Relaxed structures from a DFT study of interstitial C at the 1/2⟨110⟩ edge dislocation in Ir (Fm-3m)

They can include metastable forms and reference structures, such as a clean host or a free molecule. Learned potentials proposed many of the starting structures, and made any amorphous part.

The defect in the dipole's cell (CIr744), relaxed in PBEsol with the first 504 atoms held:
745
Lattice="42.242 0 0 0.0701 26.5451 2.3458 0 0 9.383" pbc="T T T"
Ir 19.674 1.133 0.743
Ir 2.668 1.22 0.73
Ir 16.853 1.278 0.72
Ir 5.489 1.352 0.706
Ir 8.315 1.439 0.677
Ir 11.181 1.449 0.669
Ir 14.026 1.4 0.69
Ir 28.224 7.383 0.734
Ir 30.926 7.353 0.733
Ir 33.63 7.372 0.733
Ir 36.332 7.435 0.734
Ir 25.526 7.457 0.736
Ir 39.026 7.532 0.736
Ir 22.84 7.565 0.741
Ir 41.702 7.654 0.747
Ir 25.286 0.861 0.784
Ir 22.484 0.992 0.763
Ir 20.177 7.7 0.76
Ir 2.107 7.796 0.775
Ir 17.555 7.863 0.803
Ir 4.707 7.96 0.83
Ir 7.276 8.044 0.896
Ir 9.841 8.022 0.949
Ir 12.414 8.031 0.931
Ir 14.977 8.009 0.867
Ir 6.8 3.602 1.431
Ir 9.733 3.622 1.377
Ir 12.665 3.618 1.392
Ir 26.747 3.003 1.547
Ir 23.969 3.109 1.533
Ir 21.181 3.238 1.515
Ir 40.616 3.198 1.523
Ir 1.162 3.329 1.503
Ir 18.383 3.382 1.49
Ir 3.962 3.468 1.474
Ir 15.565 3.534 1.456
Ir 26.924 9.634 1.507
Ir 29.598 9.582 1.502
Ir 32.273 9.576 1.502
Ir 24.257 9.728 1.515
Ir 37.622 9.698 1.511
Ir 40.283 9.813 1.522
Ir 0.686 9.95 1.541
Ir 21.604 9.854 1.529
Ir 24.436 16.409 1.514
Ir 21.813 16.566 1.547
Ir 18.97 10.005 1.554
Ir 3.313 10.1 1.57
Ir 5.931 10.223 1.606
Ir 13.737 10.248 1.623
Ir 16.351 10.158 1.589
Ir 8.541 10.271 1.633
Ir 11.137 10.272 1.638
Ir 19.172 16.71 1.567
Ir 16.514 16.827 1.579
Ir 5.818 16.881 1.584
Ir 8.494 16.936 1.588
Ir 11.169 16.945 1.59
Ir 13.844 16.908 1.586
Ir 8.284 5.759 2.011
Ir 11.192 5.761 1.983
Ir 14.15 5.728 2.069
Ir 17.116 5.632 2.23
Ir 5.264 5.703 2.182
Ir 30.916 5.138 2.314
Ir 25.435 5.249 2.306
Ir 28.178 5.171 2.312
Ir 33.652 5.159 2.313
Ir 36.393 5.227 2.308
Ir 39.138 5.327 2.3
Ir 22.684 5.359 2.296
Ir 41.892 5.447 2.288
Ir 19.923 5.49 2.277
Ir 2.424 5.579 2.26
Ir 28.289 11.823 2.272
Ir 25.635 11.898 2.285
Ir 22.99 12.017 2.301
Ir 20.355 12.164 2.323
Ir 1.937 12.261 2.339
Ir 23.235 18.714 2.306
Ir 20.597 18.867 2.339
Ir 21.048 25.434 2.341
Ir 4.221 25.648 2.309
Ir 18.241 25.573 2.321
Ir 7.017 25.749 2.291
Ir 15.44 25.696 2.301
Ir 9.823 25.798 2.282
Ir 12.638 25.779 2.285
Ir 17.726 12.317 2.352
Ir 4.569 12.395 2.368
Ir 15.094 12.433 2.383
Ir 7.204 12.476 2.398
Ir 9.835 12.503 2.415
Ir 12.462 12.49 2.409
Ir 17.926 18.993 2.353
Ir 4.428 19.056 2.357
Ir 7.128 19.131 2.358
Ir 15.235 19.091 2.356
Ir 9.832 19.166 2.358
Ir 12.534 19.152 2.358
Ir 23.864 25.29 2.364
Ir 6.901 1.404 3.036
Ir 12.611 1.437 3.022
Ir 9.741 1.451 3.015
Ir 26.686 0.806 3.139
Ir 23.885 0.924 3.119
Ir 21.08 1.062 3.099
Ir 1.263 1.153 3.086
Ir 18.266 1.205 3.077
Ir 4.078 1.289 3.065
Ir 15.44 1.345 3.052
Ir 26.874 7.415 3.08
Ir 29.575 7.362 3.079
Ir 32.278 7.357 3.079
Ir 34.981 7.399 3.079
Ir 24.181 7.507 3.083
Ir 37.68 7.48 3.08
Ir 21.505 7.63 3.094
Ir 40.367 7.59 3.086
Ir 0.788 7.722 3.104
Ir 18.86 7.777 3.123
Ir 3.413 7.877 3.145
Ir 24.372 14.179 3.08
Ir 21.742 14.33 3.109
Ir 19.109 14.479 3.132
Ir 3.196 14.561 3.144
Ir 16.465 14.604 3.149
Ir 19.435 21.139 3.143
Ir 5.723 21.307 3.128
Ir 13.938 21.339 3.125
Ir 16.682 21.254 3.132
Ir 8.463 21.368 3.123
Ir 11.2 21.38 3.123
Ir 16.264 7.949 3.179
Ir 5.994 8.019 3.209
Ir 13.695 8.034 3.247
Ir 5.849 14.661 3.157
Ir 8.505 14.715 3.168
Ir 11.159 14.723 3.171
Ir 13.813 14.687 3.163
Ir 22.2 21.005 3.166
Ir 8.557 8.041 3.273
Ir 11.129 8.018 3.297
Ir 8.262 3.624 3.741
Ir 11.193 3.619 3.722
Ir 19.783 3.308 3.849
Ir 2.56 3.398 3.836
Ir 5.374 3.54 3.803
Ir 16.979 3.456 3.82
Ir 14.134 3.597 3.773
Ir 28.261 9.602 3.85
Ir 30.936 9.573 3.847
Ir 33.611 9.59 3.849
Ir 28.134 2.964 3.897
Ir 25.36 3.052 3.886
Ir 22.576 3.172 3.871
Ir 42.009 3.262 3.859
Ir 25.59 9.676 3.856
Ir 22.928 9.787 3.867
Ir 38.954 9.752 3.861
Ir 20.285 9.927 3.886
Ir 41.608 9.879 3.876
Ir 2.001 10.024 3.9
Ir 17.659 10.085 3.916
Ir 4.623 10.17 3.934
Ir 23.126 16.487 3.878
Ir 20.495 16.641 3.904
Ir 4.482 16.838 3.927
Ir 17.845 16.773 3.92
Ir 7.156 16.914 3.933
Ir 9.832 16.946 3.935
Ir 12.507 16.933 3.934
Ir 15.18 16.873 3.929
Ir 20.944 23.258 3.926
Ir 18.154 23.39 3.906
Ir 4.286 23.459 3.897
Ir 7.058 23.548 3.886
Ir 15.374 23.501 3.892
Ir 9.83 23.593 3.882
Ir 12.601 23.575 3.884
Ir 15.043 10.213 3.953
Ir 7.238 10.257 3.968
Ir 9.84 10.274 3.984
Ir 12.435 10.265 3.979
Ir 23.743 23.113 3.952
Ir 9.744 5.763 4.33
Ir 6.777 5.737 4.43
Ir 12.648 5.752 4.35
Ir 15.676 5.691 4.517
Ir 24.061 5.301 4.647
Ir 37.765 5.274 4.65
Ir 21.305 5.423 4.634
Ir 40.514 5.385 4.641
Ir 1.031 5.513 4.623
Ir 3.833 5.646 4.58
Ir 18.526 5.561 4.604
Ir 26.962 11.855 4.624
Ir 24.311 11.953 4.638
Ir 24.535 18.626 4.624
Ir 5.619 25.703 4.646
Ir 14.04 25.745 4.637
Ir 8.418 25.781 4.63
Ir 11.232 25.798 4.628
Ir 29.547 5.148 4.66
Ir 32.284 5.142 4.66
Ir 26.807 5.205 4.655
Ir 35.022 5.188 4.657
Ir 21.671 12.089 4.657
Ir 0.62 12.187 4.672
Ir 19.04 12.241 4.683
Ir 3.253 12.332 4.699
Ir 5.886 12.443 4.729
Ir 16.41 12.382 4.713
Ir 13.778 12.468 4.744
Ir 21.922 18.794 4.672
Ir 19.265 18.933 4.693
Ir 16.582 19.046 4.701
Ir 5.777 19.098 4.703
Ir 13.885 19.127 4.703
Ir 8.48 19.154 4.704
Ir 11.183 19.165 4.704
Ir 25.277 25.217 4.721
Ir 22.454 25.363 4.698
Ir 19.644 25.504 4.677
Ir 2.823 25.587 4.665
Ir 16.84 25.638 4.656
Ir 8.52 12.495 4.755
Ir 11.148 12.501 4.761
Ir 19.675 1.132 5.434
Ir 2.668 1.22 5.422
Ir 16.853 1.279 5.411
Ir 5.489 1.353 5.398
Ir 8.315 1.439 5.369
Ir 11.181 1.449 5.36
Ir 14.027 1.4 5.381
Ir 28.224 7.383 5.425
Ir 30.926 7.353 5.424
Ir 33.63 7.372 5.425
Ir 36.332 7.435 5.425
Ir 25.526 7.457 5.427
Ir 39.026 7.532 5.428
Ir 22.84 7.565 5.433
Ir 41.702 7.653 5.439
Ir 25.687 14.118 5.41
Ir 23.057 14.252 5.441
Ir 25.286 0.861 5.475
Ir 22.484 0.992 5.455
Ir 20.177 7.7 5.451
Ir 2.107 7.796 5.467
Ir 17.555 7.863 5.494
Ir 4.706 7.96 5.521
Ir 20.427 14.406 5.467
Ir 17.789 14.546 5.487
Ir 4.521 14.617 5.497
Ir 7.177 14.694 5.509
Ir 9.832 14.725 5.517
Ir 12.485 14.711 5.514
Ir 15.139 14.652 5.502
Ir 23.603 20.935 5.532
Ir 20.814 21.075 5.497
Ir 18.057 21.2 5.483
Ir 4.352 21.263 5.477
Ir 7.094 21.343 5.471
Ir 15.309 21.3 5.474
Ir 9.832 21.38 5.468
Ir 12.568 21.366 5.469
Ir 7.276 8.044 5.588
Ir 9.841 8.022 5.641
Ir 12.414 8.031 5.622
Ir 14.977 8.009 5.559
Ir 15.564 3.534 6.148
Ir 6.8 3.602 6.122
Ir 9.733 3.622 6.068
Ir 12.665 3.618 6.084
Ir 26.747 3.003 6.238
Ir 23.969 3.109 6.225
Ir 21.181 3.238 6.207
Ir 40.616 3.198 6.214
Ir 1.162 3.329 6.194
Ir 18.384 3.381 6.181
Ir 3.962 3.468 6.166
Ir 26.924 9.634 6.198
Ir 29.598 9.582 6.194
Ir 32.273 9.576 6.193
Ir 24.257 9.728 6.206
Ir 37.622 9.698 6.203
Ir 40.283 9.813 6.213
Ir 0.686 9.95 6.232
Ir 21.604 9.854 6.221
Ir 18.97 10.005 6.245
Ir 24.436 16.409 6.206
Ir 21.813 16.566 6.238
Ir 16.763 23.449 6.244
Ir 5.673 23.508 6.236
Ir 13.988 23.544 6.232
Ir 8.444 23.577 6.229
Ir 11.215 23.592 6.228
Ir 3.313 10.1 6.262
Ir 5.931 10.223 6.298
Ir 13.737 10.248 6.314
Ir 16.351 10.158 6.28
Ir 8.541 10.271 6.324
Ir 11.137 10.272 6.33
Ir 19.172 16.71 6.259
Ir 16.514 16.827 6.271
Ir 5.818 16.881 6.276
Ir 8.494 16.936 6.28
Ir 11.169 16.945 6.281
Ir 13.844 16.908 6.277
Ir 22.343 23.187 6.283
Ir 19.548 23.326 6.261
Ir 8.284 5.759 6.702
Ir 11.192 5.761 6.675
Ir 14.15 5.728 6.76
Ir 17.116 5.632 6.922
Ir 5.264 5.703 6.873
Ir 30.916 5.138 7.006
Ir 25.435 5.249 6.998
Ir 28.178 5.17 7.004
Ir 33.652 5.159 7.005
Ir 36.393 5.227 7
Ir 39.138 5.327 6.992
Ir 22.684 5.359 6.987
Ir 41.892 5.447 6.98
Ir 19.923 5.49 6.968
Ir 2.424 5.579 6.952
Ir 28.289 11.823 6.963
Ir 25.635 11.898 6.976
Ir 22.99 12.017 6.993
Ir 20.355 12.164 7.015
Ir 1.936 12.261 7.031
Ir 17.726 12.317 7.043
Ir 23.235 18.714 6.997
Ir 20.597 18.867 7.031
Ir 17.926 18.993 7.044
Ir 4.428 19.056 7.048
Ir 7.128 19.131 7.049
Ir 15.235 19.091 7.048
Ir 9.832 19.166 7.05
Ir 12.534 19.152 7.049
Ir 21.048 25.434 7.033
Ir 4.221 25.648 7.001
Ir 18.241 25.573 7.013
Ir 7.017 25.749 6.983
Ir 15.441 25.696 6.992
Ir 9.823 25.798 6.973
Ir 12.638 25.779 6.977
Ir 4.569 12.395 7.059
Ir 15.094 12.433 7.075
Ir 7.204 12.476 7.089
Ir 9.835 12.503 7.106
Ir 12.462 12.49 7.101
Ir 23.864 25.29 7.055
Ir 15.44 1.345 7.743
Ir 6.901 1.405 7.728
Ir 12.611 1.437 7.714
Ir 9.741 1.451 7.706
Ir 26.686 0.806 7.831
Ir 23.885 0.924 7.811
Ir 21.08 1.062 7.791
Ir 1.264 1.153 7.778
Ir 18.266 1.205 7.769
Ir 4.078 1.289 7.756
Ir 26.874 7.415 7.772
Ir 29.575 7.362 7.77
Ir 32.278 7.357 7.77
Ir 34.981 7.399 7.771
Ir 24.181 7.507 7.775
Ir 37.68 7.48 7.772
Ir 21.505 7.63 7.786
Ir 40.367 7.59 7.777
Ir 0.788 7.722 7.796
Ir 18.86 7.777 7.815
Ir 3.413 7.877 7.837
Ir 24.372 14.179 7.771
Ir 21.742 14.33 7.801
Ir 19.109 14.479 7.824
Ir 3.196 14.561 7.835
Ir 16.465 14.604 7.841
Ir 5.849 14.661 7.849
Ir 19.435 21.139 7.835
Ir 5.723 21.307 7.819
Ir 13.938 21.339 7.817
Ir 16.682 21.254 7.824
Ir 8.463 21.368 7.815
Ir 11.2 21.38 7.814
Ir 16.264 7.949 7.87
Ir 5.994 8.019 7.9
Ir 13.695 8.034 7.938
Ir 8.505 14.715 7.86
Ir 11.159 14.723 7.863
Ir 13.813 14.687 7.855
Ir 22.2 21.005 7.857
Ir 8.558 8.041 7.964
Ir 11.129 8.018 7.988
Ir 8.262 3.625 8.433
Ir 11.194 3.619 8.413
Ir 19.783 3.308 8.541
Ir 2.56 3.398 8.527
Ir 5.374 3.54 8.494
Ir 16.979 3.456 8.511
Ir 14.134 3.597 8.465
Ir 28.261 9.602 8.542
Ir 30.935 9.573 8.539
Ir 33.611 9.59 8.54
Ir 25.59 9.676 8.547
Ir 28.134 2.964 8.589
Ir 25.359 3.052 8.578
Ir 22.576 3.172 8.562
Ir 42.009 3.262 8.551
Ir 22.928 9.787 8.558
Ir 38.954 9.752 8.553
Ir 20.285 9.927 8.577
Ir 41.608 9.879 8.567
Ir 2.001 10.024 8.591
Ir 17.659 10.085 8.608
Ir 4.623 10.17 8.625
Ir 15.043 10.213 8.644
Ir 23.126 16.487 8.569
Ir 20.495 16.641 8.596
Ir 4.482 16.838 8.619
Ir 17.845 16.773 8.612
Ir 7.156 16.914 8.624
Ir 9.832 16.946 8.627
Ir 12.507 16.933 8.625
Ir 15.18 16.873 8.62
Ir 23.743 23.113 8.644
Ir 20.944 23.258 8.617
Ir 18.154 23.39 8.598
Ir 4.286 23.459 8.588
Ir 7.058 23.548 8.577
Ir 15.374 23.501 8.583
Ir 9.83 23.593 8.574
Ir 12.601 23.575 8.575
Ir 7.238 10.257 8.659
Ir 9.84 10.274 8.675
Ir 12.435 10.265 8.671
Ir 9.744 5.764 9.022
Ir 12.648 5.752 9.041
Ir 6.776 5.737 9.122
Ir 15.676 5.691 9.209
Ir 26.807 5.205 9.347
Ir 35.022 5.188 9.348
Ir 24.061 5.301 9.339
Ir 37.765 5.274 9.342
Ir 21.305 5.423 9.326
Ir 40.515 5.385 9.332
Ir 1.031 5.513 9.315
Ir 3.833 5.646 9.271
Ir 18.526 5.561 9.295
Ir 26.962 11.855 9.315
Ir 24.311 11.953 9.33
Ir 21.671 12.089 9.349
Ir 24.535 18.626 9.316
Ir 16.84 25.638 9.348
Ir 5.619 25.703 9.337
Ir 14.04 25.745 9.329
Ir 8.418 25.781 9.322
Ir 11.232 25.798 9.319
Ir 29.547 5.148 9.351
Ir 32.284 5.142 9.352
Ir 0.62 12.187 9.363
Ir 19.04 12.241 9.374
Ir 3.253 12.332 9.39
Ir 5.886 12.443 9.421
Ir 16.41 12.382 9.404
Ir 8.52 12.495 9.446
Ir 13.777 12.468 9.436
Ir 21.922 18.794 9.363
Ir 19.265 18.933 9.385
Ir 16.582 19.046 9.392
Ir 5.777 19.098 9.395
Ir 13.885 19.127 9.395
Ir 8.48 19.154 9.395
Ir 11.183 19.165 9.395
Ir 25.277 25.217 9.413
Ir 22.454 25.363 9.389
Ir 19.644 25.504 9.369
Ir 2.823 25.587 9.356
Ir 11.148 12.501 9.452
Ir 25.687 14.118 10.101
Ir 23.057 14.252 10.132
Ir 20.427 14.406 10.159
Ir 17.789 14.546 10.179
Ir 4.521 14.617 10.188
Ir 7.177 14.694 10.201
Ir 9.832 14.725 10.209
Ir 12.485 14.711 10.206
Ir 15.139 14.652 10.194
Ir 23.603 20.935 10.224
Ir 20.814 21.075 10.189
Ir 18.057 21.2 10.175
Ir 4.352 21.263 10.168
Ir 7.094 21.343 10.162
Ir 15.309 21.3 10.166
Ir 9.832 21.38 10.16
Ir 12.568 21.366 10.161
Ir 16.763 23.449 10.936
Ir 5.673 23.508 10.928
Ir 13.988 23.544 10.924
Ir 8.444 23.577 10.92
Ir 11.215 23.592 10.92
Ir 22.343 23.187 10.975
Ir 19.548 23.326 10.952
Ir 42.107 1.09 0.748
Ir 30.902 0.709 0.803
Ir 33.705 0.725 0.794
Ir 28.078 0.773 0.802
Ir 36.501 0.823 0.774
Ir 39.305 0.959 0.762
Ir 35.058 2.975 1.544
Ir 37.831 3.076 1.533
Ir 34.95 9.615 1.506
Ir 29.656 16.24 1.465
Ir 32.253 16.234 1.461
Ir 27.05 16.287 1.483
Ir 34.864 16.277 1.48
Ir 37.487 16.346 1.506
Ir 40.099 16.524 1.543
Ir 29.524 2.936 1.551
Ir 32.293 2.924 1.552
Ir 0.496 16.661 1.564
Ir 3.151 16.786 1.576
Ir 33.489 18.445 2.194
Ir 28.384 18.467 2.199
Ir 30.944 18.49 2.158
Ir 30.943 11.791 2.268
Ir 33.599 11.808 2.272
Ir 36.254 11.873 2.284
Ir 38.904 11.977 2.298
Ir 41.545 12.115 2.316
Ir 25.822 18.547 2.252
Ir 36.074 18.531 2.263
Ir 38.683 18.669 2.305
Ir 41.318 18.823 2.339
Ir 40.875 25.398 2.338
Ir 1.429 25.526 2.326
Ir 1.745 18.946 2.35
Ir 32.389 25.031 2.412
Ir 29.497 25.095 2.418
Ir 35.214 25.099 2.373
Ir 26.675 25.167 2.394
Ir 38.073 25.264 2.355
C 35.233 20.319 2.6
Ir 29.635 14.018 3.031
Ir 32.262 14.011 3.029
Ir 34.896 14.053 3.048
Ir 32.304 0.709 3.146
Ir 35.103 0.771 3.127
Ir 37.898 0.886 3.112
Ir 40.708 1.026 3.102
Ir 27.003 14.07 3.051
Ir 37.532 14.145 3.078
Ir 40.163 14.285 3.101
Ir 0.556 14.428 3.124
Ir 39.804 20.96 3.137
Ir 0.273 21.095 3.132
Ir 2.99 21.212 3.132
Ir 29.481 0.744 3.155
Ir 25.013 20.867 3.223
Ir 37.039 20.862 3.207
Ir 27.93 20.782 3.371
Ir 33.603 20.734 3.547
Ir 30.832 20.751 3.462
Ir 30.956 16.238 3.807
Ir 33.551 16.237 3.817
Ir 25.743 16.34 3.845
Ir 28.354 16.256 3.817
Ir 36.17 16.314 3.837
Ir 30.909 2.923 3.898
Ir 33.676 2.941 3.895
Ir 36.444 3.024 3.884
Ir 39.222 3.137 3.873
Ir 36.286 9.653 3.854
Ir 38.785 16.449 3.875
Ir 41.416 16.594 3.9
Ir 1.82 16.726 3.917
Ir 38.213 23.088 3.931
Ir 40.986 23.223 3.918
Ir 1.518 23.347 3.907
Ir 29.422 22.911 4.042
Ir 35.322 22.906 3.98
Ir 26.55 22.977 3.993
Ir 32.285 22.907 4.089
Ir 29.667 18.467 4.517
Ir 32.233 18.504 4.525
Ir 29.616 11.8 4.615
Ir 32.271 11.795 4.614
Ir 34.927 11.834 4.624
Ir 37.58 11.921 4.636
Ir 34.794 18.444 4.6
Ir 27.107 18.495 4.57
Ir 37.377 18.594 4.646
Ir 40.225 12.045 4.652
Ir 39.995 18.753 4.671
Ir 0.409 18.887 4.691
Ir 3.085 19.004 4.701
Ir 33.801 25.05 4.74
Ir 36.64 25.17 4.7
Ir 39.475 25.335 4.695
Ir 42.273 25.463 4.678
Ir 28.088 25.121 4.754
Ir 30.913 25.083 4.776
Ir 42.107 1.089 5.44
Ir 28.32 14.037 5.385
Ir 30.949 14.012 5.373
Ir 33.578 14.024 5.383
Ir 36.213 14.094 5.408
Ir 38.847 14.216 5.437
Ir 30.901 0.712 5.497
Ir 33.705 0.72 5.486
Ir 28.077 0.774 5.495
Ir 36.5 0.824 5.466
Ir 39.303 0.957 5.452
Ir 41.481 14.355 5.459
Ir 1.875 14.497 5.48
Ir 38.413 20.9 5.472
Ir 41.133 21.032 5.483
Ir 1.622 21.156 5.481
Ir 26.487 20.819 5.647
Ir 35.53 20.763 5.609
Ir 29.402 20.755 5.772
Ir 32.241 20.757 5.871
Ir 29.525 2.936 6.243
Ir 32.295 2.923 6.242
Ir 35.058 2.974 6.236
Ir 37.832 3.077 6.224
Ir 34.95 9.615 6.197
Ir 29.656 16.242 6.155
Ir 32.253 16.24 6.156
Ir 27.05 16.288 6.175
Ir 34.857 16.267 6.176
Ir 37.474 16.377 6.207
Ir 40.099 16.521 6.233
Ir 2.905 23.405 6.247
Ir 0.494 16.663 6.256
Ir 3.15 16.786 6.268
Ir 33.921 22.831 6.345
Ir 25.144 23.04 6.315
Ir 36.79 23.002 6.285
Ir 39.593 23.16 6.274
Ir 0.133 23.285 6.257
Ir 27.989 22.934 6.368
Ir 30.832 22.91 6.414
Ir 25.824 18.547 6.944
Ir 28.387 18.469 6.889
Ir 30.951 18.481 6.855
Ir 33.518 18.493 6.886
Ir 36.083 18.519 6.95
Ir 30.943 11.791 6.959
Ir 33.599 11.807 6.965
Ir 36.253 11.873 6.976
Ir 38.904 11.98 6.988
Ir 41.544 12.114 7.007
Ir 38.677 18.689 7.001
Ir 41.319 18.82 7.029
Ir 1.741 18.949 7.043
Ir 38.063 25.259 7.044
Ir 40.876 25.398 7.031
Ir 1.429 25.526 7.017
Ir 32.386 25.03 7.099
Ir 29.495 25.1 7.117
Ir 35.225 25.112 7.058
Ir 26.677 25.165 7.083
Ir 29.635 14.018 7.722
Ir 32.263 14.01 7.72
Ir 27.003 14.07 7.743
Ir 34.896 14.053 7.739
Ir 29.486 0.737 7.844
Ir 32.306 0.706 7.837
Ir 35.102 0.765 7.823
Ir 37.902 0.891 7.805
Ir 40.705 1.023 7.792
Ir 37.531 14.148 7.769
Ir 40.164 14.286 7.792
Ir 0.556 14.428 7.815
Ir 37.061 20.812 7.798
Ir 39.765 20.97 7.834
Ir 0.253 21.096 7.825
Ir 2.992 21.211 7.823
Ir 25.017 20.866 7.916
Ir 27.962 20.784 8.067
Ir 30.821 20.738 8.168
Ir 33.813 20.773 8.15
Ir 36.286 9.652 8.545
Ir 30.954 16.235 8.498
Ir 33.548 16.243 8.506
Ir 25.743 16.34 8.536
Ir 28.354 16.255 8.508
Ir 36.163 16.311 8.538
Ir 30.911 2.921 8.588
Ir 33.676 2.942 8.586
Ir 36.443 3.021 8.575
Ir 39.223 3.137 8.565
Ir 38.784 16.452 8.565
Ir 41.415 16.595 8.592
Ir 1.819 16.727 8.609
Ir 35.384 22.913 8.631
Ir 38.19 23.087 8.628
Ir 40.986 23.222 8.609
Ir 1.518 23.345 8.596
Ir 29.43 22.917 8.744
Ir 26.556 22.974 8.682
Ir 32.306 22.864 8.758
Ir 29.666 18.463 9.214
Ir 32.235 18.499 9.204
Ir 34.784 18.467 9.245
Ir 29.615 11.799 9.306
Ir 32.27 11.794 9.306
Ir 34.926 11.833 9.316
Ir 37.58 11.918 9.326
Ir 40.225 12.047 9.343
Ir 27.107 18.494 9.26
Ir 37.371 18.597 9.319
Ir 39.993 18.754 9.362
Ir 0.406 18.887 9.383
Ir 3.084 19.004 9.391
Ir 33.807 25.036 9.426
Ir 28.085 25.122 9.446
Ir 36.643 25.182 9.396
Ir 39.474 25.33 9.382
Ir 42.274 25.462 9.37
Ir 30.94 25.068 9.46
Ir 28.32 14.037 10.076
Ir 30.95 14.011 10.065
Ir 33.58 14.029 10.074
Ir 36.214 14.09 10.1
Ir 38.853 14.199 10.122
Ir 35.622 20.803 10.126
Ir 41.482 14.358 10.151
Ir 1.876 14.495 10.17
Ir 38.411 20.898 10.181
Ir 41.133 21.032 10.174
Ir 1.625 21.155 10.168
Ir 26.482 20.819 10.332
Ir 29.389 20.757 10.476
Ir 32.255 20.759 10.499
Ir 0.134 23.284 10.949
Ir 2.905 23.405 10.938
Ir 33.905 22.818 11.022
Ir 25.144 23.041 11.006
Ir 36.788 23.038 10.993
Ir 39.592 23.155 10.961
Ir 27.978 22.936 11.061
Ir 30.852 22.904 11.1
